Relaxed point defects in TaNb2W2 (Cmcm)

Each is one defect in a periodic cell, named by the atoms that it adds and removes. Nearby atoms may have rearranged, and its site needn't be the most stable one. Unless it was free, the lattice is the bulk crystal's, which may come from another functional.

Rb in place of one Ta atom (Nb24RbTa11W24), relaxed in r2SCAN:
60
Lattice="-9.7071 0 0 3.2357 0 9.198 8.0893 11.445 0" pbc="T T T"
W -8.068 1.102 1.144
W -4.854 1.106 1.149
Ta -3.283 3.352 1.149
Nb -4.853 5.776 1.149
Nb -1.676 5.863 1.147
Nb 1.666 5.854 1.148
W 3.242 8.033 1.148
Nb 1.621 10.287 1.148
W -1.638 1.097 1.155
Ta -6.424 3.353 1.151
Rb 0.001 3.728 1.154
W -3.243 8.041 1.15
W -0.002 8.046 1.15
Nb -1.618 10.313 1.151
Nb 4.847 10.277 1.15
Nb -6.472 1.119 3.449
Nb -3.232 1.113 3.445
Nb 0 1.129 3.447
Nb 3.236 5.661 3.441
W 0 10.315 3.449
W 6.475 10.306 3.449
W -4.852 3.39 3.456
W -1.67 3.389 3.518
W 1.672 3.393 3.519
Nb -3.236 5.661 3.451
Nb -0.001 5.703 3.517
Ta -1.623 8.073 3.455
Ta 1.622 8.069 3.456
Ta 4.851 8.052 3.458
W 3.235 10.302 3.456
W -4.852 1.107 5.747
W -1.615 1.107 5.75
W 1.618 1.114 5.75
Ta -3.235 3.37 5.749
Ta -0.004 3.365 5.749
Ta 3.244 3.365 5.75
Nb 4.854 5.776 5.736
W 0.001 8.039 5.75
W 3.235 8.031 5.749
W 6.472 8.033 5.748
Nb 4.854 10.29 5.746
Nb 8.091 10.302 5.743
Nb -1.616 5.781 5.761
Nb 1.616 5.78 5.751
Nb 1.618 10.306 5.755
Nb -3.238 1.118 8.049
W -1.62 3.391 8.041
W 1.566 3.394 7.979
W 4.904 3.387 7.982
Nb 3.233 5.7 7.979
Nb 6.471 5.66 8.049
Ta 1.615 8.075 8.044
Ta 4.857 8.065 8.04
Ta 8.087 8.057 8.038
W 3.235 10.313 8.048
W 6.472 10.303 8.039
W 9.709 10.309 8.049
Nb 0.004 1.115 8.052
Nb 3.235 1.128 8.053
Nb -0.001 5.665 8.055

Rb in place of one Nb atom (Nb23RbTa12W24), relaxed in r2SCAN:
60
Lattice="-9.7071 0 0 3.2357 0 9.198 8.0893 11.445 0" pbc="T T T"
Rb 1.575 5.698 1.148
Nb -4.834 5.799 1.148
W -8.083 1.124 1.151
W -4.843 1.132 1.15
W -1.616 1.133 1.154
Ta -6.434 3.32 1.152
Ta -0.018 3.31 1.153
Ta -3.233 3.377 1.152
Nb -1.635 5.792 1.155
W -3.232 8.045 1.152
W -0.042 8.118 1.152
W 3.282 8.126 1.151
Nb -1.621 10.321 1.152
Nb 1.621 10.324 1.15
Nb 4.867 10.333 1.15
Nb -3.239 5.676 3.445
Ta 4.849 8.077 3.449
Nb -6.46 1.134 3.465
Nb 0.001 1.13 3.464
Nb -3.229 1.151 3.461
W -4.849 3.418 3.453
W -1.608 3.409 3.456
W 1.627 3.368 3.486
Nb 3.27 5.646 3.479
Nb -0.025 5.652 3.515
Ta -1.615 8.076 3.455
Ta 1.623 8.105 3.461
W 0.005 10.324 3.461
W 3.24 10.328 3.457
W 6.476 10.32 3.457
W 1.623 1.127 5.75
Ta -3.226 3.384 5.744
Ta 3.244 3.383 5.749
Nb 1.616 5.779 5.731
W 3.24 8.034 5.749
W 6.476 8.042 5.747
Nb 4.857 10.307 5.747
W -4.848 1.127 5.752
W -1.613 1.129 5.75
Ta 0.005 3.383 5.758
Nb -1.614 5.784 5.754
Nb 4.864 5.785 5.766
W 0.003 8.039 5.755
Nb 1.622 10.303 5.75
Nb 8.093 10.309 5.753
Nb -3.225 1.135 8.036
Nb 3.235 1.129 8.039
Nb 0.008 1.152 8.04
W -1.614 3.416 8.045
W 1.628 3.413 8.049
W 4.862 3.368 8.015
Nb 3.208 5.649 8.003
Nb 6.507 5.648 8
Ta 1.627 8.07 8.048
Ta 4.856 8.106 8.037
Ta 8.091 8.083 8.049
W 3.243 10.321 8.04
W 6.475 10.333 8.04
W 9.712 10.317 8.045
Nb 0.01 5.675 8.057

Rb in place of one W atom (Nb24RbTa12W23), relaxed in r2SCAN:
60
Lattice="-9.7071 0 0 3.2357 0 9.198 8.0893 11.445 0" pbc="T T T"
W -8.091 1.128 1.149
W -4.855 1.129 1.149
Ta -6.453 3.353 1.148
Ta 0.005 3.385 1.15
Nb 1.715 5.699 1.148
Nb -4.853 5.759 1.148
Rb 0.001 7.737 1.149
W 3.277 8.054 1.145
Nb 1.632 10.336 1.146
Nb 4.854 10.326 1.149
W -1.612 1.135 1.151
Ta -3.253 3.35 1.152
Nb -1.712 5.696 1.153
W -3.278 8.053 1.154
Nb -1.639 10.342 1.153
Nb 3.235 5.666 3.442
W 3.237 10.334 3.447
Nb -3.236 1.145 3.459
Nb -6.472 1.15 3.454
Nb 0 1.15 3.454
W -4.856 3.411 3.454
W -1.617 3.406 3.458
W 1.619 3.412 3.456
Nb 0.005 5.64 3.512
Nb -3.233 5.659 3.45
Ta -1.684 8.103 3.529
Ta 1.696 8.105 3.521
Ta 4.851 8.074 3.455
W 0 10.343 3.466
W 6.476 10.332 3.45
W -1.618 1.142 5.748
W 1.618 1.142 5.744
Ta -3.236 3.377 5.747
Ta 3.234 3.383 5.748
Nb 4.856 5.768 5.726
W -0.007 8.045 5.743
W 6.472 8.043 5.747
Nb 1.616 10.332 5.75
Nb 4.852 10.329 5.74
W -4.855 1.142 5.754
Ta 0 3.382 5.751
Nb -1.62 5.768 5.771
Nb 1.618 5.772 5.75
W 3.242 8.046 5.757
Nb 8.088 10.33 5.757
Nb 0.002 1.146 8.04
Nb -3.238 1.15 8.041
Nb 3.235 1.15 8.044
W -1.617 3.411 8.043
W 1.616 3.408 8.044
W 4.855 3.409 8.04
Nb 3.235 5.638 7.987
Nb 6.47 5.662 8.044
Ta 1.539 8.106 7.981
Ta 4.922 8.103 7.965
Ta 8.09 8.076 8.042
W 3.233 10.342 8.031
W 6.468 10.335 8.047
W 9.706 10.336 8.049
Nb 0.003 5.663 8.058
